Relaxed structures: F-43m CuI(110) on Pbam PbZrO3(100)

4 cells of CuI(110) on 1 of PbZrO3(100), with [1-10] along [001]; the film is strained by −1.4% and −3.2% in the plane and +2.2% along its normal. The learned potential PET-MAD placed the film on the substrate, for up to three pairs of terminations. DFT then relaxed up to 6 Å on each side of the interface, with the rest of the substrate held and the rest of the film rigid, and the same atoms of each slab alone.

The interface (36 Cu, 36 I, 84 O, 28 Pb and 28 Zr atoms), relaxed in r2SCAN+rVV10:
212
Lattice="8.193 0 0 0 11.8044 0 0 0 53.76" pbc="T T F"
O 0.012 1.425 6.518
O 4.096 1.377 6.582
Zr 2.069 1.296 7.133
Zr 6.126 1.264 7.122
Pb 8.155 4.048 7.276
Pb 4.178 4.566 7.337
Pb 8.129 7.485 7.982
O 6.296 2.93 8.1
O 1.898 2.95 8.146
O 2.515 5.718 8.32
O 5.843 5.673 8.299
O 2.061 11.709 8.409
O 6.102 11.785 8.496
O 6.601 8.797 8.602
O 1.728 8.575 8.828
O 0.02 4.567 9.496
Pb 3.655 7.378 9.469
O 4.118 3.993 9.716
Zr 2.071 4.438 9.942
Zr 6.157 10.19 9.882
Zr 1.995 10.26 9.903
Zr 6.132 4.52 9.97
O 4.073 9.98 10.056
Pb 8.167 1.464 10.218
Pb 4.146 1.39 10.259
O 8.188 10.736 10.328
O 6.383 2.796 11.163
O 1.809 2.853 11.215
O 2.296 5.982 11.256
O 2.432 0.032 11.372
O 5.747 0.02 11.389
O 5.976 5.851 11.429
O 6.354 9.026 11.63
O 1.865 9.049 11.665
O 0 1.11 12.556
Pb 0 10.284 12.611
Pb 4.096 10.354 12.568
O 4.096 1.858 12.698
Zr 2.051 7.371 12.8
Zr 6.142 7.371 12.8
Zr 2.051 1.469 12.9
Zr 6.142 1.469 12.9
O 4.096 7.76 13.001
Pb 0 4.382 13.089
Pb 4.096 4.452 13.131
O 0 7.013 13.144
O 1.786 3.086 14.138
O 6.407 3.086 14.138
O 2.232 0 14.32
O 5.961 0 14.32
O 2.439 5.902 14.32
O 5.754 5.902 14.32
O 1.786 8.718 14.502
O 6.407 8.718 14.502
O 0 4.792 15.496
Pb 4.096 7.352 15.509
O 4.096 4.045 15.638
Pb 0 7.422 15.551
Zr 2.051 10.335 15.74
Zr 6.142 10.335 15.74
Zr 2.051 4.433 15.84
Zr 6.142 4.433 15.84
O 4.096 9.947 15.942
Pb 0 1.52 16.029
Pb 4.096 1.45 16.072
O 0 10.694 16.084
O 1.786 2.816 17.078
O 6.407 2.816 17.078
O 2.439 0 17.26
O 5.754 0 17.26
O 2.232 5.902 17.26
O 5.961 5.902 17.26
O 1.786 8.989 17.442
O 6.407 8.989 17.442
O 0 1.11 18.436
Pb 4.096 10.354 18.449
Pb 0 10.284 18.492
O 4.096 1.858 18.579
Zr 2.051 7.371 18.68
Zr 6.142 7.371 18.68
Zr 2.051 1.469 18.78
Zr 6.142 1.469 18.78
O 4.096 7.76 18.882
Pb 0 4.382 18.969
Pb 4.096 4.452 19.012
O 0 7.013 19.025
O 1.786 3.086 20.019
O 6.407 3.086 20.019
O 2.232 0 20.201
O 5.961 0 20.201
O 2.439 5.902 20.201
O 5.754 5.902 20.201
O 1.786 8.718 20.382
O 6.407 8.718 20.382
O 0 4.792 21.376
Pb 0 7.422 21.432
Pb 4.096 7.352 21.389
O 4.096 4.045 21.519
Zr 2.051 10.335 21.621
Zr 6.142 10.335 21.621
Zr 2.051 4.433 21.721
Zr 6.142 4.433 21.721
O 4.096 9.947 21.822
Pb 8.163 1.517 21.943
Pb 4.041 1.42 21.976
O 0.002 10.604 21.986
O 1.789 2.786 22.904
O 2.427 0.001 23.111
O 5.749 0.035 23.08
O 6.513 2.926 23.077
O 6.005 5.987 23.061
O 2.283 5.826 23.26
O 1.907 9.007 23.352
O 6.314 9.075 23.403
O 8.177 1.036 24.251
Pb 4.117 10.344 24.256
Pb 8.185 10.269 24.356
O 4.06 1.806 24.452
Zr 6.114 7.338 24.5
Zr 2.049 7.374 24.589
Zr 1.986 1.444 24.671
Zr 6.102 1.499 24.713
O 4.131 7.763 24.827
O 0.009 7.38 24.878
Pb 7.924 4.22 25.027
Pb 3.541 4.353 25.079
O 1.742 3.147 25.697
O 6.563 2.876 26.003
O 6.052 11.68 26.019
O 2.127 11.767 26.093
O 2.41 6.056 26.169
O 6.064 6.142 26.2
O 1.991 8.829 26.39
O 6.366 8.825 26.497
Pb 4.112 7.217 27.147
Pb 7.915 7.152 27.159
Zr 2.067 10.42 27.451
Zr 6.185 10.476 27.484
O 4.128 10.348 28.03
O 0.034 10.492 28.083
I 2.077 1.687 29.295
I 6.172 1.69 29.275
Cu 4.093 9.549 29.798
Cu 0.035 9.55 29.778
I 2.054 7.917 30.038
I 6.17 7.955 30.103
Cu 0.022 2.216 30.743
Cu 4.129 2.229 30.744
Cu 2.076 0.817 31.723
Cu 6.165 0.811 31.701
I 0.029 4.646 31.775
I 4.122 4.659 31.774
Cu 2.069 6.219 32.005
Cu 6.179 6.201 32.03
I 0.027 10.942 31.987
I 4.116 10.933 31.983
Cu 0.026 9.369 34.034
Cu 4.119 9.365 34.036
I 2.075 1.927 34.091
I 6.167 1.919 34.081
Cu 0.021 3.475 34.065
Cu 4.125 3.48 34.06
I 2.071 7.778 34.064
I 6.17 7.781 34.073
Cu 2.072 0.494 36.228
Cu 6.168 0.494 36.228
I 0.024 4.848 36.228
I 4.121 4.848 36.228
Cu 2.072 6.396 36.228
Cu 6.168 6.396 36.228
I 0.024 10.75 36.228
I 4.121 10.75 36.228
I 2.072 1.897 38.39
I 6.169 1.897 38.39
Cu 0.024 3.445 38.39
Cu 4.12 3.445 38.39
I 2.072 7.799 38.39
I 6.169 7.799 38.39
Cu 0.024 9.348 38.39
Cu 4.12 9.348 38.39
Cu 2.072 0.494 40.553
Cu 6.168 0.494 40.553
I 0.024 4.848 40.552
I 4.121 4.848 40.552
Cu 2.072 6.396 40.553
Cu 6.168 6.396 40.553
I 0.024 10.75 40.552
I 4.121 10.75 40.552
I 2.075 1.953 42.67
I 6.171 1.953 42.67
I 2.075 7.855 42.67
I 6.171 7.855 42.67
Cu 0.026 3.51 42.791
Cu 4.123 3.51 42.791
Cu 0.026 9.412 42.791
Cu 4.123 9.412 42.791
I 0.032 5.01 44.837
I 4.129 5.01 44.837
I 0.032 10.912 44.837
I 4.129 10.912 44.837
Cu 2.086 0.835 44.997
Cu 6.183 0.835 44.997
Cu 2.086 6.737 44.997
Cu 6.183 6.737 44.997
Cu 0.004 2.683 45.929
Cu 4.101 2.683 45.929
Cu 0.004 8.585 45.929
Cu 4.101 8.585 45.929
I 2.055 1.968 47.256
I 6.151 1.968 47.256
I 2.055 7.87 47.256
I 6.151 7.87 47.256

The strained slab of F-43m CuI(110) alone (36 Cu and 36 I atoms), relaxed in r2SCAN+rVV10:
72
Lattice="8.193 0 0 0 11.8044 0 0 0 32" pbc="T T F"
I 2.048 1.897 7.139
I 6.147 1.902 7.158
I 2.04 7.802 7.154
I 6.163 7.808 7.174
Cu 4.089 2.788 8.319
Cu 4.093 8.718 8.281
Cu 0.008 2.453 8.578
Cu 0.012 8.349 8.631
Cu 2.004 0.748 9.402
Cu 6.247 0.727 9.407
Cu 1.984 6.636 9.408
Cu 6.261 6.617 9.415
I 0.026 4.873 9.523
I 0.028 10.797 9.517
I 4.114 4.99 9.552
I 4.116 10.891 9.556
Cu 0.019 3.427 11.618
Cu 4.117 3.471 11.599
Cu 0.018 9.333 11.598
Cu 4.115 9.372 11.605
I 2.079 1.894 11.709
I 6.154 1.892 11.707
I 2.076 7.795 11.708
I 6.154 7.795 11.707
Cu 2.067 0.441 13.837
Cu 6.163 0.441 13.837
I 0.019 4.794 13.837
I 4.116 4.794 13.837
Cu 2.067 6.343 13.837
Cu 6.163 6.343 13.837
I 0.019 10.697 13.837
I 4.116 10.697 13.837
I 2.067 1.843 15.999
I 6.164 1.843 15.999
Cu 0.018 3.392 16
Cu 4.115 3.392 16
I 2.067 7.745 15.999
I 6.164 7.745 15.999
Cu 0.018 9.294 16
Cu 4.115 9.294 16
Cu 2.067 0.441 18.162
Cu 6.163 0.441 18.162
I 0.019 4.794 18.162
I 4.116 4.794 18.162
Cu 2.067 6.343 18.162
Cu 6.163 6.343 18.162
I 0.019 10.697 18.162
I 4.116 10.697 18.162
I 2.069 1.9 20.279
I 6.166 1.9 20.279
I 2.069 7.802 20.279
I 6.166 7.802 20.279
Cu 0.021 3.456 20.401
Cu 4.118 3.456 20.401
Cu 0.021 9.358 20.401
Cu 4.118 9.358 20.401
I 0.027 4.956 22.447
I 4.123 4.956 22.447
I 0.027 10.858 22.447
I 4.123 10.858 22.447
Cu 2.081 0.781 22.607
Cu 6.177 0.781 22.607
Cu 2.081 6.684 22.607
Cu 6.177 6.684 22.607
Cu -0.001 2.629 23.538
Cu 4.096 2.629 23.538
Cu -0.001 8.531 23.538
Cu 4.096 8.531 23.538
I 2.05 1.914 24.866
I 6.146 1.914 24.866
I 2.05 7.816 24.866
I 6.146 7.816 24.866

The interface (36 Cu, 36 I, 84 O, 28 Pb and 28 Zr atoms), relaxed in r2SCAN+rVV10:
212
Lattice="8.193 0 0 0 11.8044 0 0 0 56" pbc="T T F"
O 0.007 1.377 7.577
O 4.104 1.502 7.633
Zr 2.041 1.475 8.171
Zr 6.163 1.473 8.17
Pb 8.182 10.057 8.255
Pb 4.089 4.586 8.444
O 2.058 3.02 9.282
O 6.141 3.011 9.29
O 6.246 11.742 9.367
O 1.964 11.758 9.382
O 2.587 5.87 9.574
O 5.597 5.867 9.574
O 1.409 8.964 9.557
O 6.775 8.955 9.557
Pb 4.096 7.162 10.721
Pb 8.192 7.52 10.656
O 4.095 3.99 10.92
O 8.192 4.584 10.915
Zr 2.071 10.354 10.93
Zr 6.12 10.352 10.932
Zr 1.996 4.463 10.958
Zr 6.194 4.461 10.957
O 4.096 9.983 11.051
Pb 8.191 1.55 11.199
Pb 4.093 1.709 11.268
O 0 10.818 11.342
O 1.896 2.721 12.187
O 6.296 2.724 12.192
O 2.292 5.879 12.443
O 5.897 5.881 12.441
O 1.703 8.872 12.459
O 6.491 8.872 12.458
O 2.407 11.7 12.504
O 5.786 11.702 12.5
O 0 1.11 13.579
Pb 0 10.284 13.634
Pb 4.096 10.354 13.591
O 4.096 1.858 13.721
Zr 2.051 7.371 13.823
Zr 6.142 7.371 13.823
Zr 2.051 1.469 13.923
Zr 6.142 1.469 13.923
O 4.096 7.76 14.025
Pb 0 4.382 14.112
Pb 4.096 4.452 14.154
O 0 7.013 14.167
O 1.786 3.086 15.161
O 6.407 3.086 15.161
O 2.232 0 15.343
O 5.961 0 15.343
O 2.439 5.902 15.343
O 5.754 5.902 15.343
O 1.786 8.718 15.525
O 6.407 8.718 15.525
O 0 4.792 16.519
Pb 4.096 7.352 16.532
Pb 0 7.422 16.575
O 4.096 4.045 16.662
Zr 2.051 10.335 16.763
Zr 6.142 10.335 16.763
Zr 2.051 4.433 16.863
Zr 6.142 4.433 16.863
O 4.096 9.947 16.965
Pb 0 1.52 17.052
Pb 4.096 1.45 17.095
O 0 10.694 17.108
O 1.786 2.816 18.102
O 6.407 2.816 18.102
O 2.439 0 18.283
O 5.754 0 18.283
O 2.232 5.902 18.283
O 5.961 5.902 18.283
O 1.786 8.989 18.465
O 6.407 8.989 18.465
O 0 1.11 19.459
Pb 0 10.284 19.515
Pb 4.096 10.354 19.472
O 4.096 1.858 19.602
Zr 2.051 7.371 19.703
Zr 6.142 7.371 19.703
Zr 2.051 1.469 19.803
Zr 6.142 1.469 19.803
O 4.096 7.76 19.905
Pb 0 4.382 19.992
Pb 4.096 4.452 20.035
O 0 7.013 20.048
O 1.786 3.086 21.042
O 6.407 3.086 21.042
O 2.232 0 21.224
O 5.961 0 21.224
O 2.439 5.902 21.224
O 5.754 5.902 21.224
O 1.786 8.718 21.405
O 6.407 8.718 21.405
O 0 4.792 22.399
Pb 4.096 7.352 22.412
O 4.096 4.045 22.542
Pb 0 7.422 22.455
Zr 2.051 10.335 22.644
Zr 6.142 10.335 22.644
Zr 2.051 4.433 22.744
Zr 6.142 4.433 22.744
O 4.096 9.947 22.845
Pb 4.096 1.335 22.873
Pb 0 1.452 23.009
O 0 10.621 22.999
O 2.384 0.134 24.032
O 5.809 0.134 24.032
O 1.664 2.951 24.132
O 6.529 2.951 24.132
O 2.262 5.946 24.123
O 5.931 5.946 24.123
O 1.912 9.12 24.41
O 6.282 9.12 24.41
O 0 0.971 25.306
Pb 4.097 10.065 25.301
Pb 0 10.219 25.382
O 4.097 1.846 25.523
O 4.097 7.792 25.524
Zr 2.097 1.471 25.634
Zr 6.096 1.471 25.634
Zr 2.012 7.351 25.608
Zr 6.181 7.351 25.608
O 0 7.372 25.73
Pb 4.096 4.655 25.789
Pb 0 4.257 25.895
O 1.437 2.856 26.984
O 6.756 2.856 26.984
O 2.607 5.949 26.976
O 5.586 5.948 26.975
O 1.98 0.031 27.182
O 6.214 0.031 27.182
O 2.205 8.828 27.319
O 5.989 8.828 27.319
Pb 0 1.617 28.203
Pb 4.097 7.123 28.198
Zr 2.074 10.357 28.431
Zr 6.121 10.356 28.431
O 0.001 10.507 28.995
O 4.098 10.501 29.051
I 2.19 2.488 30.784
I 6.008 2.49 30.786
Cu 4.099 9.87 30.898
Cu 0.002 9.979 30.861
I 2.008 8.3 31.094
I 6.188 8.299 31.094
Cu 0.003 2.898 31.99
Cu 4.099 2.858 32.572
Cu 2.064 1.242 33.011
Cu 6.133 1.242 33.011
I 0.002 11.393 33.042
I 0.003 5.283 33.099
I 4.099 5.421 33.108
I 4.099 11.334 33.068
Cu 1.996 6.892 33.251
Cu 6.201 6.891 33.251
Cu 4.099 3.934 35.167
Cu 4.099 9.922 35.211
Cu 0.002 9.965 35.184
I 2.041 2.409 35.318
I 6.158 2.41 35.319
Cu 0.003 3.976 35.276
I 2.036 8.372 35.323
I 6.162 8.371 35.323
Cu 2.05 0.997 37.441
Cu 6.147 0.997 37.441
I 0.003 5.351 37.441
I 4.099 5.351 37.441
Cu 2.05 6.899 37.441
Cu 6.147 6.899 37.441
I 0.003 11.253 37.441
I 4.099 11.253 37.441
I 2.051 2.4 39.603
I 6.147 2.4 39.603
Cu 0.002 3.948 39.604
Cu 4.098 3.948 39.604
I 2.051 8.302 39.603
I 6.147 8.302 39.603
Cu 0.002 9.85 39.604
Cu 4.098 9.85 39.604
Cu 2.05 0.997 41.766
Cu 6.147 0.997 41.766
I 0.003 5.351 41.766
I 4.099 5.351 41.766
Cu 2.05 6.899 41.766
Cu 6.147 6.899 41.766
I 0.003 11.253 41.766
I 4.099 11.253 41.766
I 2.053 2.456 43.883
I 6.149 2.456 43.883
I 2.053 8.358 43.883
I 6.149 8.358 43.883
Cu 0.005 4.013 44.005
Cu 4.101 4.013 44.005
Cu 0.005 9.915 44.005
Cu 4.101 9.915 44.005
I 0.011 5.513 46.051
I 4.107 5.513 46.051
I 0.011 11.415 46.051
I 4.107 11.415 46.051
Cu 2.064 1.338 46.211
Cu 6.161 1.338 46.211
Cu 2.064 7.24 46.211
Cu 6.161 7.24 46.211
Cu 4.079 3.186 47.142
Cu 8.176 3.186 47.142
Cu 4.079 9.088 47.142
Cu 8.176 9.088 47.142
I 2.033 2.47 48.47
I 6.13 2.47 48.47
I 2.033 8.373 48.47
I 6.13 8.373 48.47
